Relaxed point defects in SrIn2O4 (Pnma)

Each is one defect in a periodic cell, named by the atoms that it adds and removes. Nearby atoms may have rearranged, and its site needn't be the most stable one. Unless it was free, the lattice is the bulk crystal's, which may come from another functional.

Mo in place of one In atom (In23MoO48Sr12, charge +1, atomic moments summing to 1.9 μB), loosely relaxed in r2SCAN:
84
Lattice="0 -9.8275 0 -9.8497 0 0 0 0 -11.5315" pbc="T T T"
O -8.671 -7.484 -11.39
O -8.65 -4.118 -11.294
O -8.66 -0.783 -11.349
O -5.735 -7.371 -10.674
O -5.721 -4.098 -10.673
O -5.729 -0.826 -10.664
In -0.802 -7.362 -10.301
In -0.789 -4.105 -10.308
In -0.791 -0.84 -10.303
In -4.26 -9.012 -10.24
In -4.237 -5.731 -10.246
In -4.235 -2.464 -10.245
Sr -7.449 -9.021 -9.78
Sr -7.437 -5.741 -9.768
Sr -7.438 -2.468 -9.759
O -2.88 -7.384 -9.64
O -2.87 -4.1 -9.615
O -2.875 -0.812 -9.643
O -0.218 -9.005 -9.061
O -0.182 -5.743 -9.042
O -0.19 -2.464 -9.04
O -5.134 -9.009 -8.266
O -5.134 -5.735 -8.272
O -5.131 -2.457 -8.27
O -7.808 -7.373 -7.697
O -7.804 -4.094 -7.678
O -7.81 -0.819 -7.695
Sr -2.524 -9.007 -7.529
Sr -2.518 -5.733 -7.517
Sr -2.519 -2.457 -7.524
In -9.159 -9.008 -7.061
In -5.721 -7.37 -6.987
In -9.15 -5.734 -7.043
In -5.713 -4.096 -6.986
In -9.154 -2.453 -7.042
In -5.719 -0.82 -6.992
O -0.791 -0.816 -6.651
O -0.786 -7.372 -6.635
O -0.779 -4.091 -6.623
O -3.727 -7.368 -5.998
O -3.719 -4.092 -5.993
O -3.726 -0.82 -5.995
O -6.122 -9.009 -5.526
O -6.118 -5.732 -5.522
O -6.119 -2.454 -5.523
O -9.063 -9.019 -4.911
O -9.064 -5.738 -4.889
O -9.073 -2.424 -4.874
In -4.13 -9.007 -4.546
In -0.683 -7.376 -4.487
In -4.129 -5.735 -4.535
In -0.697 -4.09 -4.482
In -4.129 -2.45 -4.533
In -0.7 -0.798 -4.504
Sr -7.334 -7.372 -4.007
Sr -7.329 -4.093 -4.014
Sr -7.315 -0.814 -4.024
O -2.039 -9.011 -3.835
O -2.03 -5.743 -3.824
O -2.025 -2.428 -3.814
O -4.732 -7.382 -3.252
O -4.694 -4.091 -3.252
O -4.741 -0.803 -3.248
O -9.588 -7.448 -2.484
O -9.634 -4.089 -2.51
O -9.594 -0.682 -2.42
O -6.964 -5.732 -1.925
O -6.974 -2.451 -1.932
O -7.081 -8.995 -1.827
Sr -2.403 -7.373 -1.772
Sr -2.409 -4.099 -1.756
Sr -2.43 -0.822 -1.759
In -5.606 -7.352 -1.276
In -9.049 -5.739 -1.252
In -5.609 -4.094 -1.283
In -5.627 -0.829 -1.266
Mo -9.053 -9.037 -1.208
In -9.04 -2.481 -1.216
O -4.138 -9.009 -0.857
O -4.122 -5.733 -0.856
O -4.133 -2.454 -0.857
O -1.062 -9.014 -0.334
O -1.176 -2.455 -0.256
O -1.17 -5.762 -0.247

Mo in place of one In atom (In23MoO48Sr12, atomic moments summing to 2.7 μB), loosely relaxed in r2SCAN:
84
Lattice="0 -9.8275 0 -9.8497 0 0 0 0 -11.5315" pbc="T T T"
O -8.671 -7.392 -11.32
O -8.657 -4.097 -11.29
O -8.671 -0.799 -11.319
O -5.725 -7.371 -10.672
O -5.724 -4.097 -10.67
O -5.727 -0.821 -10.671
In -0.805 -7.363 -10.303
In -4.239 -5.734 -10.251
In -0.799 -4.098 -10.308
In -0.804 -0.828 -10.302
In -4.251 -9.01 -10.242
In -4.241 -2.458 -10.25
Sr -7.457 -9.006 -9.796
Sr -7.446 -5.741 -9.776
Sr -7.447 -2.452 -9.776
O -2.886 -7.375 -9.614
O -2.885 -4.097 -9.606
O -2.886 -0.817 -9.613
O -0.222 -9.01 -9.034
O -0.206 -5.732 -9.029
O -0.206 -2.46 -9.03
O -5.135 -9.011 -8.265
O -5.138 -5.735 -8.272
O -5.138 -2.457 -8.271
O -7.811 -7.369 -7.697
O -7.808 -4.097 -7.691
O -7.813 -0.822 -7.698
Sr -2.514 -9.009 -7.525
Sr -2.514 -5.734 -7.526
Sr -2.516 -2.46 -7.524
In -9.157 -9.011 -7.054
In -5.727 -7.374 -6.989
In -9.156 -5.735 -7.043
In -5.722 -4.096 -6.99
In -9.156 -2.458 -7.045
In -5.729 -0.819 -6.987
O -0.79 -7.37 -6.63
O -0.789 -4.097 -6.629
O -0.791 -0.823 -6.63
O -3.73 -7.37 -6.012
O -3.727 -4.097 -6.007
O -3.73 -0.822 -6.011
O -6.118 -9.011 -5.522
O -6.116 -5.734 -5.523
O -6.116 -2.458 -5.523
O -9.057 -9.011 -4.914
O -9.055 -5.739 -4.897
O -9.057 -2.455 -4.899
In -4.122 -9.01 -4.546
In -0.678 -7.375 -4.477
In -4.122 -5.737 -4.541
In -0.691 -4.098 -4.487
In -4.124 -2.455 -4.54
In -0.681 -0.817 -4.478
Sr -7.335 -7.382 -3.986
Sr -7.328 -4.094 -4.008
Sr -7.336 -0.813 -3.984
O -2.033 -9.01 -3.847
O -2.03 -5.739 -3.836
O -2.032 -2.455 -3.838
O -4.704 -7.375 -3.262
O -4.696 -4.097 -3.26
O -4.703 -0.816 -3.261
O -9.604 -7.4 -2.489
O -9.632 -4.097 -2.514
O -9.611 -0.793 -2.488
O -6.968 -9.009 -1.919
O -6.956 -5.729 -1.925
O -6.958 -2.46 -1.924
Sr -2.397 -7.376 -1.76
Sr -2.411 -4.095 -1.763
Sr -2.397 -0.819 -1.761
In -5.607 -7.377 -1.285
In -5.608 -4.095 -1.284
In -5.606 -0.813 -1.284
Mo -9.053 -9.008 -1.196
In -9.047 -5.733 -1.237
In -9.048 -2.46 -1.236
O -4.128 -5.734 -0.858
O -4.128 -2.458 -0.856
O -4.115 -9.011 -0.849
O -1.14 -9.01 -0.276
O -1.189 -5.732 -0.246
O -1.189 -2.46 -0.243

Mo in place of one In atom (In23MoO48Sr12, charge +2, atomic moments summing to 0.9 μB), loosely relaxed in r2SCAN:
84
Lattice="0 -9.8275 0 -9.8497 0 0 0 0 -11.5315" pbc="T T T"
O -8.673 -7.486 -11.406
O -8.671 -0.706 -11.407
O -8.643 -4.096 -11.291
O -5.74 -7.369 -10.677
O -5.717 -4.096 -10.675
O -5.74 -0.824 -10.676
In -0.797 -7.346 -10.287
In -0.782 -4.097 -10.304
In -0.796 -0.847 -10.287
In -4.267 -9.01 -10.242
In -4.23 -5.725 -10.241
In -4.23 -2.466 -10.241
Sr -7.442 -9.01 -9.758
O -2.875 -7.387 -9.66
Sr -7.428 -5.729 -9.75
Sr -7.428 -2.464 -9.749
O -2.874 -0.804 -9.66
O -2.858 -4.096 -9.621
O -0.209 -9.01 -9.089
O -0.166 -5.734 -9.046
O -0.166 -2.458 -9.047
O -5.132 -9.01 -8.27
O -5.128 -5.734 -8.273
O -5.128 -2.457 -8.273
O -7.809 -7.375 -7.691
O -7.8 -4.096 -7.67
O -7.81 -0.816 -7.691
Sr -2.531 -9.009 -7.533
Sr -2.519 -5.732 -7.515
Sr -2.519 -2.461 -7.514
In -9.16 -9.01 -7.063
In -5.717 -7.37 -6.993
In -9.148 -5.737 -7.037
In -5.708 -4.096 -6.985
In -9.15 -2.455 -7.037
In -5.717 -0.821 -6.993
O -0.788 -7.378 -6.659
O -0.789 -0.813 -6.659
O -0.773 -4.097 -6.62
O -3.726 -7.369 -5.987
O -3.717 -4.096 -5.983
O -3.726 -0.822 -5.987
O -6.122 -9.01 -5.529
O -6.119 -5.735 -5.525
O -6.118 -2.456 -5.524
O -9.074 -9.01 -4.902
O -9.081 -5.766 -4.867
O -9.081 -2.426 -4.867
In -4.133 -9.01 -4.548
In -0.71 -7.389 -4.517
In -4.133 -5.737 -4.53
In -0.703 -4.097 -4.48
In -4.133 -2.455 -4.53
In -0.711 -0.802 -4.517
Sr -7.32 -7.365 -4.051
Sr -7.32 -0.827 -4.051
Sr -7.333 -4.096 -4.022
O -2.042 -9.01 -3.824
O -2.027 -5.764 -3.807
O -2.027 -2.429 -3.807
O -4.763 -7.393 -3.245
O -4.701 -4.096 -3.246
O -4.762 -0.799 -3.245
O -9.632 -4.096 -2.508
O -9.591 -7.532 -2.424
O -9.593 -0.66 -2.423
O -6.976 -5.752 -1.928
O -6.976 -2.441 -1.929
O -7.189 -9.012 -1.764
Sr -2.427 -7.366 -1.771
Sr -2.405 -4.096 -1.75
Sr -2.427 -0.827 -1.771
In -5.593 -7.329 -1.262
In -5.612 -4.096 -1.282
In -5.593 -0.865 -1.263
Mo -9.043 -9.01 -1.228
In -9.038 -5.713 -1.227
In -9.038 -2.479 -1.227
O -4.155 -9.011 -0.866
O -4.119 -5.729 -0.854
O -4.118 -2.463 -0.853
O -0.996 -9.011 -0.376
O -1.155 -5.768 -0.253
O -1.155 -2.425 -0.253

Pt in place of one In atom (In23O48PtSr12, charge +1), loosely relaxed in r2SCAN:
84
Lattice="0 -9.8275 0 -9.8497 0 0 0 0 -11.5315" pbc="T T T"
O -8.675 -7.466 -11.386
O -8.673 -0.727 -11.383
O -8.645 -4.096 -11.295
O -5.738 -7.368 -10.668
O -5.72 -4.097 -10.665
O -5.739 -0.825 -10.667
In -0.805 -7.359 -10.307
In -0.787 -4.097 -10.312
In -0.805 -0.833 -10.308
In -4.269 -9.011 -10.237
In -4.234 -5.729 -10.247
In -4.235 -2.462 -10.246
Sr -7.451 -9.01 -9.783
Sr -7.428 -5.73 -9.757
Sr -7.43 -2.463 -9.756
O -2.879 -7.386 -9.644
O -2.868 -4.097 -9.612
O -2.879 -0.807 -9.643
O -0.221 -9.01 -9.061
O -0.174 -5.741 -9.051
O -0.175 -2.451 -9.051
O -5.139 -9.01 -8.265
O -5.134 -5.735 -8.271
O -5.133 -2.457 -8.27
O -7.809 -7.373 -7.7
O -7.803 -4.096 -7.679
O -7.811 -0.819 -7.7
Sr -2.523 -9.009 -7.527
Sr -2.517 -5.735 -7.521
Sr -2.517 -2.459 -7.52
In -9.161 -9.01 -7.064
In -5.723 -7.372 -6.986
In -9.152 -5.739 -7.041
In -5.71 -4.096 -6.982
In -9.153 -2.453 -7.042
In -5.724 -0.821 -6.985
O -0.789 -7.372 -6.641
O -0.776 -4.097 -6.629
O -0.789 -0.819 -6.642
O -3.728 -7.37 -5.998
O -3.714 -4.096 -5.992
O -3.728 -0.822 -5.997
O -6.12 -9.011 -5.524
O -6.117 -5.734 -5.522
O -6.118 -2.457 -5.521
O -9.065 -9.01 -4.915
O -9.071 -5.755 -4.877
O -9.071 -2.437 -4.878
In -4.13 -9.01 -4.545
In -0.685 -7.39 -4.49
In -4.129 -5.739 -4.532
In -0.697 -4.096 -4.486
In -4.129 -2.453 -4.532
In -0.684 -0.801 -4.491
Sr -7.33 -7.382 -4.001
Sr -7.326 -4.096 -4.014
Sr -7.332 -0.809 -4.001
O -2.033 -9.01 -3.834
O -2.022 -5.757 -3.819
O -2.021 -2.434 -3.819
O -4.687 -4.096 -3.251
O -4.729 -7.386 -3.248
O -4.73 -0.805 -3.247
O -9.636 -4.096 -2.515
O -9.556 -7.466 -2.442
O -9.558 -0.728 -2.444
O -7.08 -9.01 -1.88
O -6.967 -5.728 -1.924
O -6.966 -2.464 -1.924
Sr -2.422 -7.37 -1.773
Sr -2.411 -4.096 -1.752
Sr -2.423 -0.823 -1.772
In -5.63 -7.361 -1.274
In -5.61 -4.097 -1.28
In -5.631 -0.83 -1.272
Pt -9.07 -9.013 -1.164
In -9.044 -5.722 -1.242
In -9.044 -2.469 -1.242
O -4.143 -9.01 -0.853
O -4.132 -5.738 -0.854
O -4.133 -2.454 -0.854
O -1.08 -9.01 -0.347
O -1.174 -5.746 -0.252
O -1.174 -2.448 -0.252

Pt in place of one In atom (In23O48PtSr12, charge +3, atomic moments summing to 1.8 μB), loosely relaxed in r2SCAN:
84
Lattice="0 -9.8275 0 -9.8497 0 0 0 0 -11.5315" pbc="T T T"
O -8.658 -7.52 -11.423
O -8.657 -0.678 -11.423
O -8.641 -4.097 -11.296
O -5.757 -7.369 -10.672
O -5.714 -4.095 -10.669
O -5.759 -0.826 -10.672
In -0.817 -7.341 -10.287
In -0.772 -4.097 -10.301
In -0.816 -0.85 -10.284
In -4.272 -9.009 -10.243
In -4.231 -5.721 -10.245
In -4.231 -2.469 -10.243
Sr -7.427 -9.01 -9.726
O -2.88 -7.389 -9.663
Sr -7.416 -5.719 -9.73
Sr -7.418 -2.475 -9.728
O -2.881 -0.801 -9.664
O -2.85 -4.095 -9.632
O -0.198 -9.009 -9.108
O -0.149 -5.744 -9.061
O -0.149 -2.449 -9.06
O -5.134 -9.01 -8.272
O -5.129 -5.736 -8.274
O -5.129 -2.455 -8.275
O -7.811 -7.378 -7.686
O -7.801 -4.096 -7.665
O -7.812 -0.813 -7.686
Sr -2.542 -9.009 -7.528
Sr -2.522 -5.73 -7.513
Sr -2.522 -2.462 -7.512
In -9.159 -9.009 -7.054
In -5.719 -7.37 -6.987
In -9.149 -5.738 -7.034
In -5.706 -4.095 -6.98
In -9.15 -2.453 -7.034
In -5.719 -0.821 -6.985
O -0.788 -7.383 -6.67
O -0.788 -0.807 -6.673
O -0.767 -4.096 -6.626
O -3.728 -7.368 -5.984
O -3.716 -4.096 -5.981
O -3.727 -0.821 -5.984
O -6.123 -9.009 -5.53
O -6.118 -5.734 -5.526
O -6.118 -2.457 -5.525
O -9.088 -9.012 -4.893
O -9.092 -5.772 -4.86
O -9.094 -2.418 -4.859
In -4.136 -9.01 -4.546
In -0.718 -7.391 -4.526
In -4.133 -5.736 -4.527
In -0.71 -4.096 -4.484
In -4.134 -2.455 -4.527
In -0.722 -0.8 -4.528
Sr -7.323 -7.372 -4.04
Sr -7.334 -4.095 -4.024
Sr -7.323 -0.819 -4.041
O -2.036 -9.009 -3.821
O -2.024 -5.769 -3.804
O -2.024 -2.424 -3.805
O -4.753 -7.392 -3.242
O -4.696 -4.097 -3.242
O -4.752 -0.799 -3.241
O -9.645 -4.097 -2.51
O -9.549 -7.519 -2.412
O -9.558 -0.675 -2.407
O -6.977 -5.746 -1.922
O -6.975 -2.449 -1.926
O -7.143 -9.01 -1.843
Sr -2.449 -7.367 -1.783
Sr -2.409 -4.098 -1.751
Sr -2.448 -0.828 -1.783
In -5.613 -7.338 -1.266
In -5.612 -4.098 -1.279
In -5.615 -0.854 -1.268
Pt -9.045 -9.013 -1.177
In -9.031 -5.702 -1.242
In -9.027 -2.493 -1.242
O -4.161 -9.012 -0.86
O -4.127 -5.739 -0.853
O -4.127 -2.455 -0.852
O -1.02 -9.012 -0.375
O -1.139 -5.778 -0.257
O -1.139 -2.412 -0.257

Pt in place of one In atom (In23O48PtSr12, charge -1), relaxed in r2SCAN:
84
Lattice="0 -9.8275 0 -9.8497 0 0 0 0 -11.5315" pbc="T T T"
O -8.647 -7.354 -11.3
O -8.666 -4.064 -11.325
O -8.653 -0.808 -11.291
O -5.7 -7.341 -10.667
O -5.711 -4.057 -10.687
O -5.738 -0.788 -10.668
In -0.781 -7.366 -10.302
In -4.207 -5.72 -10.253
In -0.792 -4.09 -10.329
In -4.264 -2.428 -10.262
In -0.792 -0.823 -10.307
In -4.251 -8.996 -10.223
Sr -7.416 -5.657 -9.868
O -2.877 -4.07 -9.686
Sr -7.475 -2.406 -9.747
Sr -7.489 -8.915 -9.582
O -2.862 -7.388 -9.613
O -2.885 -0.817 -9.618
O -0.214 -2.459 -9.058
O -0.142 -9.01 -9.017
O -0.238 -5.727 -9.04
O -5.147 -9.016 -8.257
O -5.211 -2.422 -8.282
O -4.948 -5.654 -8.24
O -7.536 -6.987 -7.913
O -7.814 -4.002 -7.69
Sr -2.636 -2.585 -7.563
O -7.932 -0.764 -7.588
Sr -2.424 -9.148 -7.465
Sr -2.467 -5.801 -7.535
In -9.06 -5.776 -7.089
Pt -9.282 -9.003 -7.044
In -5.667 -7.322 -7.022
In -5.744 -4.088 -6.99
In -9.264 -2.445 -7.03
In -5.788 -0.792 -6.96
O -0.729 -7.458 -6.653
O -0.779 -4.21 -6.637
O -1.112 -1.234 -6.484
O -3.683 -7.386 -6.003
O -3.736 -4.105 -5.978
O -3.815 -0.831 -6
O -6.106 -8.965 -5.513
O -6.097 -5.722 -5.507
O -6.127 -2.46 -5.505
O -9.073 -9.052 -4.989
O -9.042 -5.766 -4.919
O -9.045 -2.497 -4.874
In -4.132 -9.01 -4.546
In -0.673 -7.393 -4.488
In -4.116 -5.734 -4.542
In -0.691 -4.113 -4.507
In -4.122 -2.453 -4.532
In -0.712 -0.866 -4.489
Sr -7.329 -7.383 -4.052
Sr -7.334 -4.103 -4.01
Sr -7.353 -0.819 -4.037
O -2.04 -9.022 -3.837
O -2.026 -5.76 -3.842
O -2.056 -2.502 -3.757
O -4.699 -4.098 -3.25
O -4.686 -7.366 -3.25
O -4.702 -0.81 -3.246
O -9.608 -7.399 -2.52
O -9.629 -4.106 -2.52
O -9.613 -0.794 -2.522
O -6.956 -8.995 -1.949
O -6.959 -5.727 -1.917
O -6.964 -2.446 -1.94
Sr -2.403 -7.375 -1.759
Sr -2.407 -4.091 -1.762
Sr -2.411 -0.812 -1.758
In -5.609 -7.366 -1.281
In -9.054 -5.735 -1.25
In -5.607 -4.078 -1.293
In -5.624 -0.799 -1.281
In -9.021 -9.008 -1.199
In -9.052 -2.446 -1.249
O -4.124 -5.724 -0.864
O -4.135 -2.434 -0.869
O -4.126 -8.998 -0.846
O -1.185 -5.737 -0.265
O -1.19 -2.444 -0.271
O -1.176 -9.005 -0.22

Pt in place of one In atom (In23O48PtSr12, atomic moments summing to 0.9 μB), loosely relaxed in r2SCAN:
84
Lattice="0 -9.8275 0 -9.8497 0 0 0 0 -11.5315" pbc="T T T"
O -8.652 -7.362 -11.291
O -8.658 -4.088 -11.3
O -8.654 -0.82 -11.29
O -5.713 -7.36 -10.669
O -5.718 -4.083 -10.675
O -5.728 -0.807 -10.67
In -0.788 -7.362 -10.305
In -4.229 -5.729 -10.253
In -0.798 -4.094 -10.319
In -0.793 -0.831 -10.308
In -4.25 -9.005 -10.243
In -4.253 -2.445 -10.25
Sr -7.43 -5.711 -9.798
Sr -7.457 -2.444 -9.777
Sr -7.468 -8.978 -9.666
O -2.873 -7.383 -9.602
O -2.887 -4.083 -9.623
O -2.881 -0.814 -9.607
O -0.128 -9.012 -9.026
O -0.244 -5.728 -9.022
O -0.218 -2.46 -9.035
O -5.154 -9.011 -8.264
O -5.081 -5.707 -8.262
O -5.193 -2.426 -8.275
O -7.734 -7.227 -7.768
O -7.806 -4.055 -7.696
O -7.913 -0.758 -7.604
Sr -2.51 -9.052 -7.512
Sr -2.508 -5.749 -7.54
Sr -2.555 -2.491 -7.536
Pt -9.279 -9.015 -7.066
In -9.117 -5.738 -7.068
In -5.715 -7.352 -6.998
In -5.725 -4.085 -6.993
In -9.193 -2.457 -7.04
In -5.756 -0.796 -6.966
O -0.734 -7.465 -6.659
O -0.793 -4.131 -6.631
O -0.894 -0.926 -6.598
O -3.702 -7.371 -6.012
O -3.732 -4.093 -6.006
O -3.753 -0.826 -6.005
O -6.095 -8.988 -5.508
O -6.109 -5.723 -5.519
O -6.126 -2.453 -5.518
O -9.053 -9.034 -5.015
O -9.061 -5.752 -4.921
O -9.06 -2.477 -4.895
In -4.12 -9.007 -4.539
In -0.675 -7.385 -4.482
In -4.121 -5.732 -4.545
In -0.688 -4.109 -4.489
In -4.128 -2.453 -4.537
In -0.696 -0.844 -4.482
Sr -7.324 -7.376 -4.034
Sr -7.333 -4.099 -4.003
Sr -7.338 -0.818 -4.025
O -2.027 -5.752 -3.856
O -2.027 -9.016 -3.841
O -2.041 -2.474 -3.822
O -4.686 -7.366 -3.255
O -4.696 -4.096 -3.258
O -4.694 -0.815 -3.252
O -9.601 -7.396 -2.522
O -9.628 -4.103 -2.513
O -9.606 -0.8 -2.523
O -6.956 -9.004 -1.94
O -6.959 -5.731 -1.927
O -6.962 -2.455 -1.934
Sr -2.402 -7.373 -1.757
Sr -2.409 -4.094 -1.764
Sr -2.408 -0.817 -1.755
In -5.61 -7.37 -1.285
In -5.609 -4.09 -1.287
In -5.617 -0.812 -1.284
In -9.027 -9.011 -1.203
In -9.046 -5.737 -1.234
In -9.047 -2.455 -1.238
O -4.124 -9.005 -0.855
O -4.126 -5.729 -0.861
O -4.13 -2.449 -0.86
O -1.188 -5.735 -0.254
O -1.188 -2.454 -0.259
O -1.177 -9.009 -0.213

Pt in place of one In atom (In23O48PtSr12, charge +2, atomic moments summing to 0.9 μB), loosely relaxed in r2SCAN:
84
Lattice="0 -9.8275 0 -9.8497 0 0 0 0 -11.5315" pbc="T T T"
O -8.669 -7.51 -11.423
O -8.668 -0.706 -11.403
O -8.64 -4.103 -11.3
O -5.75 -7.368 -10.674
O -5.715 -4.095 -10.671
O -5.742 -0.824 -10.67
In -0.812 -7.343 -10.293
In -0.778 -4.097 -10.312
In -0.804 -0.85 -10.299
In -4.271 -9.011 -10.243
In -4.232 -5.722 -10.247
In -4.23 -2.464 -10.248
Sr -7.435 -9.015 -9.755
O -2.88 -7.386 -9.659
Sr -7.419 -5.722 -9.745
Sr -7.42 -2.469 -9.746
O -2.874 -0.802 -9.661
O -2.855 -4.096 -9.624
O -0.21 -9.005 -9.095
O -0.155 -5.74 -9.059
O -0.155 -2.454 -9.06
O -5.134 -9.008 -8.27
O -5.13 -5.734 -8.276
O -5.128 -2.454 -8.274
O -7.808 -7.374 -7.698
O -7.798 -4.094 -7.674
O -7.809 -0.814 -7.696
Sr -2.534 -9.006 -7.532
Sr -2.519 -5.729 -7.515
Sr -2.52 -2.459 -7.52
In -9.157 -9.006 -7.066
In -5.718 -7.368 -6.988
In -9.146 -5.736 -7.04
In -5.705 -4.094 -6.984
In -9.148 -2.451 -7.043
In -5.717 -0.819 -6.989
O -0.785 -7.377 -6.66
O -0.787 -0.809 -6.67
O -0.769 -4.093 -6.63
O -3.725 -7.367 -5.991
O -3.713 -4.092 -5.987
O -3.723 -0.819 -5.991
O -6.122 -9.009 -5.53
O -6.116 -5.731 -5.526
O -6.118 -2.454 -5.525
O -9.075 -9.013 -4.91
O -9.079 -5.76 -4.873
O -9.083 -2.418 -4.871
In -4.133 -9.008 -4.549
In -0.699 -7.387 -4.511
In -4.13 -5.735 -4.532
In -0.702 -4.093 -4.487
In -4.131 -2.451 -4.531
In -0.709 -0.796 -4.524
Sr -7.325 -7.37 -4.027
Sr -7.328 -4.094 -4.021
Sr -7.322 -0.813 -4.029
O -2.033 -9.01 -3.828
O -2.021 -5.76 -3.818
O -2.019 -2.422 -3.814
O -4.742 -7.388 -3.247
O -4.687 -4.093 -3.248
O -4.745 -0.798 -3.244
O -9.638 -4.09 -2.517
O -9.553 -7.487 -2.445
O -9.558 -0.686 -2.427
O -6.969 -5.733 -1.925
O -6.974 -2.453 -1.93
O -7.123 -9.005 -1.839
Sr -2.433 -7.36 -1.786
Sr -2.407 -4.097 -1.755
Sr -2.442 -0.829 -1.78
In -5.614 -7.339 -1.272
In -9.038 -5.713 -1.253
In -5.61 -4.093 -1.284
In -5.624 -0.846 -1.267
Pt -9.061 -9.017 -1.189
In -9.034 -2.482 -1.236
O -4.151 -9.007 -0.861
O -4.125 -5.734 -0.854
O -4.128 -2.455 -0.857
O -1.031 -9.01 -0.367
O -1.152 -5.766 -0.256
O -1.157 -2.436 -0.263

Mn in place of one In atom (In23MnO48Sr12, charge +4, atomic moments summing to 3.8 μB), loosely relaxed in r2SCAN:
84
Lattice="0 -9.8275 0 -9.8497 0 0 0 0 -11.5315" pbc="T T T"
O -8.666 -7.571 -11.446
O -8.667 -0.642 -11.443
O -8.626 -4.097 -11.301
O -5.728 -7.366 -10.655
O -5.724 -4.095 -10.653
O -5.731 -0.825 -10.656
In -4.252 -9.008 -10.251
In -0.778 -7.378 -10.329
In -4.222 -5.739 -10.253
In -0.763 -4.098 -10.301
In -4.217 -2.454 -10.257
In -0.778 -0.814 -10.332
Sr -7.448 -9.014 -9.793
O -2.864 -7.386 -9.684
Sr -7.435 -5.745 -9.745
O -2.854 -4.097 -9.654
Sr -7.435 -2.448 -9.745
O -2.86 -0.804 -9.686
O -0.198 -9.009 -9.066
O -0.155 -5.754 -9.059
O -0.152 -2.44 -9.067
O -5.11 -9.01 -8.262
O -5.119 -5.731 -8.273
O -5.109 -2.455 -8.274
O -7.802 -7.377 -7.672
O -7.794 -4.099 -7.663
O -7.801 -0.816 -7.675
Sr -2.514 -9.01 -7.545
Sr -2.5 -5.734 -7.529
Sr -2.503 -2.462 -7.534
In -9.156 -9.013 -7.064
In -5.726 -7.369 -6.988
In -9.149 -5.74 -7.027
In -5.71 -4.093 -6.978
In -9.146 -2.455 -7.033
In -5.725 -0.825 -6.986
O -0.784 -0.813 -6.655
O -0.773 -7.388 -6.635
O -0.764 -4.095 -6.622
O -3.734 -7.367 -5.991
O -3.723 -4.097 -5.972
O -3.735 -0.821 -5.988
O -6.115 -9.011 -5.534
O -6.107 -5.741 -5.521
O -6.115 -2.454 -5.525
O -9.089 -9.028 -4.886
O -9.097 -2.412 -4.852
O -9.088 -5.768 -4.85
In -4.13 -9.009 -4.544
In -0.71 -7.389 -4.484
In -4.123 -5.746 -4.526
In -0.707 -4.091 -4.477
In -4.128 -2.451 -4.526
In -0.732 -0.807 -4.51
Sr -7.349 -7.391 -3.986
Sr -7.35 -4.095 -4.017
Sr -7.337 -0.808 -3.997
O -2.054 -9.011 -3.85
O -2.035 -5.759 -3.807
O -2.032 -2.428 -3.805
O -4.77 -7.393 -3.247
O -4.715 -4.103 -3.249
O -4.756 -0.801 -3.242
O -9.634 -4.088 -2.497
O -9.564 -7.573 -2.407
O -9.572 -0.572 -2.384
O -6.98 -5.734 -1.91
O -6.978 -2.459 -1.917
O -7.183 -9.011 -1.816
Sr -2.421 -7.388 -1.757
Sr -2.428 -0.81 -1.763
Sr -2.402 -4.098 -1.747
In -5.671 -7.379 -1.258
In -9.032 -5.757 -1.252
In -5.625 -4.099 -1.273
In -5.67 -0.817 -1.262
Mn -9.07 -8.989 -1.214
In -9.019 -2.439 -1.236
O -4.183 -9.015 -0.868
O -4.151 -5.739 -0.865
O -4.155 -2.46 -0.867
O -1.01 -9.009 -0.383
O -1.126 -5.758 -0.262
O -1.124 -2.432 -0.275

Mn in place of one In atom (In23MnO48Sr12, charge +2, atomic moments summing to 2 μB), loosely relaxed in r2SCAN:
84
Lattice="0 -9.8275 0 -9.8497 0 0 0 0 -11.5315" pbc="T T T"
O -8.674 -7.546 -11.43
O -8.674 -0.638 -11.43
O -8.641 -4.094 -11.302
O -5.737 -7.365 -10.66
O -5.714 -4.094 -10.662
O -5.737 -0.83 -10.66
In -0.783 -7.377 -10.329
In -4.227 -5.735 -10.253
In -0.764 -4.095 -10.301
In -4.225 -2.458 -10.254
In -0.784 -0.817 -10.332
In -4.259 -9.009 -10.245
Sr -7.441 -9.011 -9.801
Sr -7.427 -5.735 -9.754
Sr -7.429 -2.455 -9.756
O -2.863 -7.387 -9.667
O -2.862 -0.806 -9.668
O -2.85 -4.096 -9.637
O -0.207 -9.014 -9.063
O -0.162 -5.754 -9.063
O -0.161 -2.437 -9.059
O -5.113 -9.01 -8.26
O -5.12 -5.732 -8.271
O -5.119 -2.458 -8.27
O -7.809 -7.379 -7.689
O -7.801 -4.097 -7.674
O -7.809 -0.817 -7.689
Sr -2.523 -9.01 -7.541
Sr -2.511 -5.734 -7.529
Sr -2.508 -2.46 -7.525
In -9.157 -9.011 -7.069
In -5.723 -7.369 -6.991
In -9.148 -5.741 -7.04
In -5.708 -4.097 -6.978
In -9.145 -2.454 -7.035
In -5.726 -0.821 -6.989
O -0.786 -7.383 -6.648
O -0.764 -4.097 -6.621
O -0.786 -0.812 -6.639
O -3.728 -7.367 -5.989
O -3.713 -4.095 -5.982
O -3.728 -0.821 -5.991
O -6.129 -9.01 -5.527
O -6.121 -5.738 -5.521
O -6.119 -2.456 -5.523
O -9.078 -9.005 -4.904
O -9.084 -5.775 -4.86
O -9.083 -2.418 -4.859
In -4.142 -9.009 -4.542
In -0.71 -7.388 -4.498
In -4.132 -5.74 -4.526
In -0.7 -4.096 -4.473
In -4.133 -2.451 -4.524
In -0.701 -0.802 -4.485
Sr -7.34 -7.39 -3.99
Sr -7.338 -4.095 -4.012
Sr -7.339 -0.8 -3.987
O -2.048 -9.008 -3.85
O -2.024 -5.766 -3.805
O -2.024 -2.428 -3.805
O -4.76 -7.389 -3.244
O -4.704 -4.098 -3.247
O -4.758 -0.801 -3.244
O -9.626 -4.098 -2.503
O -9.565 -7.596 -2.395
O -9.569 -0.613 -2.399
O -6.98 -5.735 -1.917
O -6.977 -2.455 -1.918
O -7.172 -9.009 -1.819
Sr -2.429 -7.384 -1.763
Sr -2.409 -4.098 -1.752
Sr -2.426 -0.809 -1.762
In -5.655 -7.377 -1.26
In -5.611 -4.096 -1.273
In -5.654 -0.814 -1.261
Mn -9.08 -9.011 -1.202
In -9.031 -5.752 -1.242
In -9.035 -2.436 -1.245
O -4.162 -9.011 -0.859
O -4.137 -5.743 -0.86
O -4.135 -2.45 -0.862
O -1.025 -9.011 -0.384
O -1.137 -5.76 -0.273
O -1.144 -2.435 -0.268
